Relaxed structures: In(101) on CdF2(110) (fluorite structure)

The metal film is strained to fit the substrate, and the learned potential PET-MAD placed it. DFT then relaxed the substrate's upper half and the film's two nearest planes, with the rest of the film rigid.

The strained film alone (40 In atoms), relaxed in r2SCAN+rVV10:
40
Lattice="3.7932 5.3644 0 -11.3797 10.7288 0 0 0 29.1735" pbc="T T F"
In -6.541 7.502 15.637
In -1.526 9.021 15.62
In -7.697 10.919 15.643
In 1.689 2.811 15.661
In -1.388 3.858 15.721
In 3.575 5.521 15.654
In -3.448 6.348 15.668
In 0.522 6.511 15.652
In -4.505 10.115 15.723
In -5.898 13.619 15.655
In -5.392 5.883 18.146
In -0.253 2.185 18.192
In -3.43 3.252 18.167
In 1.667 4.879 18.202
In -1.43 5.834 18.178
In -3.3 8.427 18.177
In -6.497 9.356 18.232
In -9.735 10.163 18.178
In -4.743 12.115 18.205
In -7.924 12.876 18.188
In 0.41 4.004 20.822
In -3.004 4.541 20.822
In 2.307 6.686 20.822
In -1.107 7.223 20.822
In -4.521 7.759 20.822
In -7.935 8.296 20.822
In -2.625 10.442 20.822
In -6.038 10.978 20.822
In -9.452 11.514 20.822
In -7.556 14.197 20.822
In -0.003 0.192 23.521
In 1.894 2.874 23.521
In -1.52 3.411 23.521
In 0.377 6.093 23.521
In -3.037 6.629 23.521
In -6.451 7.166 23.521
In -1.14 9.312 23.521
In -4.554 9.848 23.521
In -7.968 10.384 23.521
In -6.072 13.067 23.521

The substrate's slab alone (25 Cd and 50 F atoms), relaxed in r2SCAN+rVV10:
75
Lattice="3.7932 5.3644 0 -11.3797 10.7288 0 0 0 29.1735" pbc="T T F"
F -1.897 4.088 5.5
F 1.896 4.089 5.5
F -5.691 6.636 5.5
F -1.898 6.636 5.5
F 1.896 6.636 5.5
F -9.483 9.453 5.5
F -5.69 9.453 5.5
F -1.897 9.453 5.5
F -9.484 12 5.5
F -5.691 12 5.5
Cd -3.794 5.362 5.67
Cd -0.001 5.362 5.67
Cd 3.793 5.362 5.67
Cd -7.587 10.727 5.67
Cd -3.794 10.727 5.67
Cd -1.897 2.681 7.365
Cd 1.896 2.681 7.365
Cd -5.69 8.045 7.365
Cd -1.897 8.045 7.365
Cd -5.69 13.41 7.365
F -0.001 1.361 7.457
F -3.794 4 7.457
F 0 4 7.457
F -3.794 6.725 7.457
F -0.001 6.725 7.457
F -7.587 9.365 7.457
F -3.794 9.365 7.457
F -7.587 12.09 7.457
F -3.794 12.09 7.457
F -7.587 14.729 7.457
Cd 0 0 9.329
F -1.897 4.023 9.329
F 1.897 4.023 9.329
Cd -3.793 5.364 9.329
Cd 0 5.364 9.329
F -5.69 6.705 9.329
F -1.897 6.705 9.329
F 1.897 6.706 9.329
F -9.483 9.388 9.329
F -5.69 9.388 9.329
F -1.897 9.388 9.329
Cd -7.586 10.729 9.329
Cd -3.793 10.729 9.329
F -9.483 12.07 9.329
F -5.69 12.07 9.329
F 0 1.361 11.2
F -3.794 4.001 11.2
F -0.001 4.001 11.2
F -3.794 6.726 11.2
F 0 6.726 11.2
F -7.587 9.365 11.2
F -3.794 9.365 11.2
F -7.587 12.09 11.2
F -3.794 12.09 11.2
F -7.587 14.729 11.2
Cd -1.897 2.681 11.293
Cd 1.896 2.681 11.293
Cd -5.69 8.046 11.293
Cd -1.897 8.046 11.293
Cd -5.69 13.41 11.293
Cd -3.794 5.363 12.985
Cd -0.001 5.363 12.985
Cd 3.793 5.363 12.985
Cd -7.587 10.727 12.985
Cd -3.794 10.727 12.985
F -1.898 4.09 13.156
F 1.896 4.09 13.156
F -5.69 6.637 13.156
F -1.897 6.637 13.156
F 1.896 6.637 13.156
F -9.484 9.454 13.156
F -5.691 9.454 13.156
F -1.898 9.454 13.156
F -9.483 12.002 13.156
F -5.69 12.002 13.156

The strained film alone (40 In atoms), relaxed in r2SCAN+rVV10:
40
Lattice="3.7932 5.3644 0 -11.3797 10.7288 0 0 0 29.1735" pbc="T T F"
In -0.706 1.855 15.661
In 1.191 4.537 15.661
In -2.223 5.074 15.661
In -5.637 5.61 15.661
In -0.327 7.756 15.661
In -3.74 8.293 15.661
In -7.154 8.829 15.661
In -5.258 11.511 15.661
In -8.672 12.048 15.661
In -6.775 14.73 15.661
In -0.706 3.956 18.218
In -4.12 4.492 18.218
In 1.191 6.638 18.218
In -2.223 7.174 18.218
In -5.637 7.711 18.218
In -3.74 10.393 18.218
In -7.154 10.93 18.218
In -10.568 11.466 18.218
In -5.257 13.612 18.218
In -8.671 14.148 18.218
In 0.779 2.752 20.738
In -2.635 3.289 20.738
In 2.675 5.435 20.738
In -0.738 5.971 20.738
In -4.152 6.508 20.738
In -2.256 9.19 20.738
In -5.67 9.726 20.738
In -9.084 10.263 20.738
In -3.773 12.408 20.738
In -7.187 12.945 20.738
In -1.151 2.159 23.437
In 0.746 4.841 23.437
In -2.668 5.377 23.437
In -6.082 5.914 23.437
In -0.772 8.06 23.437
In -4.186 8.596 23.437
In -7.599 9.133 23.437
In -5.703 11.815 23.437
In -9.117 12.351 23.437
In -7.22 15.033 23.437
